Relaxed surfaces of La4O4Se2S (Amm2)

Miller indices refer to the conventional cell with roughly a = 8.5 Å, b = 4.1 Å, c = 13.2 Å. A slab's termination, or an adsorbate's site, needn't be the most stable one. Unless it was free, the lattice is the bulk crystal's, which may come from another functional.

A (101) slab (12 La, 12 O, 3 S and 6 Se atoms), relaxed in r2SCAN with the first 11 atoms held:
33
Lattice="4.0821 0 0 0 15.6485 0 0 0 25.647" pbc="T T F"
S 2.041 8.995 11.387
O 2.041 5.451 11.54
O 0 13.197 11.66
La 0 6.557 12.164
La 2.041 14.221 12.413
La 0 11.037 12.707
Se 0 1.032 12.773
La 2.041 3.488 12.885
O 2.041 12.018 13.342
O 0 4.572 13.586
Se 2.041 7.895 14.26
S 0 3.47 8.148
O 0 15.552 8.148
O 2.041 7.737 8.185
La 2.041 0.919 8.638
La 0 8.756 8.814
Se 2.041 11.267 8.778
La 2.041 5.63 9.137
La 0 13.515 9.297
O 0 6.596 9.826
O 2.041 14.655 10.062
Se 0 2.608 10.368
O 0 10.992 15.122
S 0 14.614 15.142
O 2.041 3.254 15.262
La 2.041 12.082 15.761
La 0 4.22 15.89
La 2.041 1.085 16.179
La 0 9.119 16.483
Se 2.041 6.649 16.558
O 0 2.029 16.777
O 2.041 10.128 16.988
Se 0 13.988 17.341

A (100) slab (16 La, 16 O, 4 S and 8 Se atoms), relaxed in r2SCAN:
44
Lattice="4.0821 0 0 0 13.1413 0 0 0 32.632" pbc="T T F"
La 0 0.269 8.008
O 2.041 1.434 8.074
Se 2.041 11.216 8.497
Se 0 4.853 9.802
O 2.041 8.136 9.956
La 0 9.261 9.961
O 0 1.132 10.134
La 2.041 2.423 10.153
La 2.041 6.729 11.743
O 0 7.871 11.918
S 0 4.213 11.984
O 2.041 1.18 12.208
La 0 13.109 12.231
S 2.041 10.8 12.251
O 2.041 7.769 14.018
La 0 9.038 13.961
La 2.041 2.452 14.211
O 0 1.24 14.252
Se 0 4.759 15.032
Se 2.041 11.248 15.059
La 2.041 6.822 16.175
O 0 8.107 16.235
O 2.041 1.536 16.397
La 0 0.252 16.457
Se 0 4.678 17.572
Se 2.041 11.33 17.6
O 2.041 7.811 18.38
La 0 9.023 18.421
O 0 1.198 18.614
La 2.041 2.467 18.671
S 0 4.229 20.381
La 2.041 6.538 20.401
O 0 7.751 20.424
S 2.041 10.783 20.647
O 2.041 1.3 20.714
La 0 0.158 20.889
O 2.041 7.703 22.498
La 0 8.994 22.479
O 0 1.566 22.676
La 2.041 2.69 22.671
Se 2.041 11.424 22.83
Se 0 4.645 24.135
La 2.041 6.839 24.624
O 0 8.005 24.558

A (101) slab (24 La, 24 O, 6 S and 12 Se atoms), relaxed in r2SCAN with the first 24 atoms held:
66
Lattice="8.1642 0 0 0 15.6485 0 0 0 26.3421" pbc="T T F"
Se 2.041 7.895 11.387
Se 6.123 7.895 11.387
S 0 14.513 12.083
S 4.082 14.513 12.083
O 0 10.969 12.235
O 4.082 10.969 12.235
O 2.041 3.066 12.355
O 6.123 3.066 12.355
La 2.041 12.075 12.859
La 6.123 12.075 12.859
La 0 4.09 13.108
La 4.082 4.09 13.108
La 2.041 0.906 13.402
La 6.123 0.906 13.402
Se 2.041 6.55 13.468
Se 6.123 6.55 13.468
La 0 9.006 13.581
La 4.082 9.006 13.581
O 0 1.887 14.037
O 4.082 1.887 14.037
O 2.041 10.09 14.282
O 6.123 10.09 14.282
Se 0 13.413 14.955
Se 4.082 13.413 14.955
Se 0.001 2.201 7.952
O 4.083 13.193 8.847
O 2.06 5.513 8.886
O 6.104 5.508 8.885
O 8.163 13.242 8.856
S 2.033 8.963 9.002
S 6.13 8.97 8.965
La 8.161 6.505 9.327
La 4.085 6.546 9.357
La 2.065 14.191 9.472
La 6.099 14.194 9.471
Se 4.081 1.074 9.624
La 4.086 11.07 9.824
La 8.16 11.102 9.817
Se 0.001 0.984 10.026
La 2.041 3.466 9.97
La 6.123 3.461 9.972
O 2.044 12.103 10.523
O 6.12 12.106 10.525
O 0 4.57 10.807
O 4.082 4.563 10.79
O 6.121 0.83 15.819
O 2.043 0.864 15.818
S 2.04 4.446 15.812
O 4.091 8.76 15.951
O 8.155 8.769 15.96
S 6.124 4.248 16.215
La 8.15 1.941 16.419
La 4.097 1.953 16.415
La 2.051 9.724 16.586
La 6.113 9.742 16.587
La 4.099 6.584 16.806
La 8.149 6.592 16.802
Se 0.009 12.171 17.197
La 2.054 14.642 17.184
La 6.11 14.608 17.175
O 2.043 7.51 17.423
Se 4.075 12.125 17.372
O 6.121 7.517 17.467
O 4.092 0.018 17.698
O 8.155 15.647 17.69
Se 2.04 3.895 18.02

A (001) slab (16 La, 16 O, 4 S and 8 Se atoms), relaxed in r2SCAN with the first 14 atoms held:
44
Lattice="8.1642 0 0 0 8.496 0 0 0 28.7813" pbc="T T F"
La 0 1.976 12.129
La 4.082 1.976 12.129
La 0 6.52 12.129
La 4.082 6.52 12.129
S 2.041 0 13.755
S 6.123 0 13.755
Se 2.041 3.009 14.391
Se 6.123 3.009 14.391
Se 2.041 5.487 14.391
Se 6.123 5.487 14.391
La 0 0 16.186
La 4.082 0 16.186
La 0 4.248 16.514
La 4.082 4.248 16.514
Se 0 2.249 8.321
Se 4.082 6.247 8.321
La 2.041 0 9.663
La 6.123 0 9.663
La 2.041 4.248 9.893
La 6.123 4.248 9.893
O 4.082 0.035 10.825
O 0 8.461 10.825
O 2.106 2.074 10.907
O 6.058 2.074 10.907
O 1.976 6.422 10.907
O 6.189 6.422 10.907
O 4.082 4.222 11.187
O 0 4.274 11.187
O 2.041 0 17.297
O 6.123 0 17.297
O 0 2.07 17.41
O 4.082 6.426 17.41
O 4.082 2.069 17.525
O 0 6.427 17.525
O 2.041 4.248 17.875
O 6.123 4.248 17.875
La 1.991 1.939 18.691
La 6.173 1.939 18.691
La 2.091 6.557 18.691
La 6.073 6.557 18.691
S 4.082 0.014 20.01
S 0 8.482 20.01
Se 0 1.944 21.097
Se 4.082 6.552 21.097

A (013) slab (16 La, 16 O, 4 S and 8 Se atoms), relaxed in r2SCAN with the first 22 atoms held:
44
Lattice="8.496 0 0 0 8.9815 0 0 0 26.1451" pbc="T T F"
O 0 6.102 10.806
O 4.248 5.772 11.114
S 0 2.537 11.339
La 0 8.348 11.503
La 1.976 5.117 11.724
La 6.52 5.117 11.724
La 4.248 8.108 11.727
Se 3.009 2.072 11.772
Se 5.487 2.072 11.772
O 2.052 7.437 12.352
O 6.444 7.437 12.352
O 0 8.885 13.793
O 4.248 8.555 14.1
S 0 5.32 14.325
La 0 2.15 14.489
La 4.248 1.91 14.713
La 1.976 7.9 14.71
La 6.52 7.9 14.71
Se 3.009 4.855 14.759
Se 5.487 4.855 14.759
O 2.052 1.238 15.339
O 6.444 1.238 15.339
O 0 3.339 7.922
O 4.248 3.042 8.277
La 0 5.552 8.591
S 0 8.96 8.627
Se 3.018 8.204 8.7
Se 5.478 8.204 8.7
La 1.954 2.311 8.755
La 6.542 2.311 8.755
La 4.248 5.286 8.798
O 2.042 4.659 9.378
O 6.454 4.659 9.378
O 0 2.659 16.797
O 4.248 2.345 17.095
S 0 8.177 17.172
La 0 4.893 17.471
La 1.999 1.667 17.6
La 6.497 1.667 17.6
La 4.248 4.708 17.659
Se 3.024 7.636 17.847
Se 5.472 7.636 17.847
O 2.032 3.975 18.198
O 6.464 3.975 18.198

A (302) slab (16 La, 16 O, 4 S and 8 Se atoms), relaxed in r2SCAN with the first 16 atoms held:
44
Lattice="4.0821 0 0 2.0411 21.4649 0 0 0 26.3457" pbc="T T F"
O 2.041 6.367 11.16
La 4.082 12.069 11.383
La 4.082 7.562 11.592
O 2.041 13.142 11.845
O 2.041 20.059 12.592
La 2.041 4.655 12.813
S 4.082 15.871 13.021
Se 4.082 2.215 13.11
La 4.082 21.194 13.164
O 4.082 5.841 13.324
Se 2.041 9.229 13.436
O 4.082 12.401 13.761
La 2.041 18.103 13.984
La 2.041 13.596 14.192
O 4.082 19.176 14.446
O 2.041 4.628 15.193
S 4.082 3.792 8.075
Se 4.082 18.483 8.344
O 4.082 0.399 8.746
La 2.041 5.939 8.946
La 2.041 1.391 9.022
O 4.082 6.963 9.28
O 4.082 13.994 10.048
La 2.041 20.011 10.147
Se 4.082 3.409 10.419
La 2.041 15.056 10.509
Se 4.082 17.558 10.555
O 4.082 21.257 10.795
S 2.041 9.828 11.016
La 4.082 10.584 15.449
La 4.082 5.752 15.709
O 2.041 11.88 15.825
Se 2.041 8.227 16.094
S 4.082 0.265 16.315
La 2.041 2.659 16.3
O 2.041 18.318 16.393
Se 4.082 14.988 16.595
La 4.082 19.63 16.747
O 4.082 3.685 16.868
O 4.082 11.275 17.775
La 2.041 12.227 18.028
La 2.041 16.945 18.209
O 4.082 18.043 18.48
Se 4.082 14.551 19.018
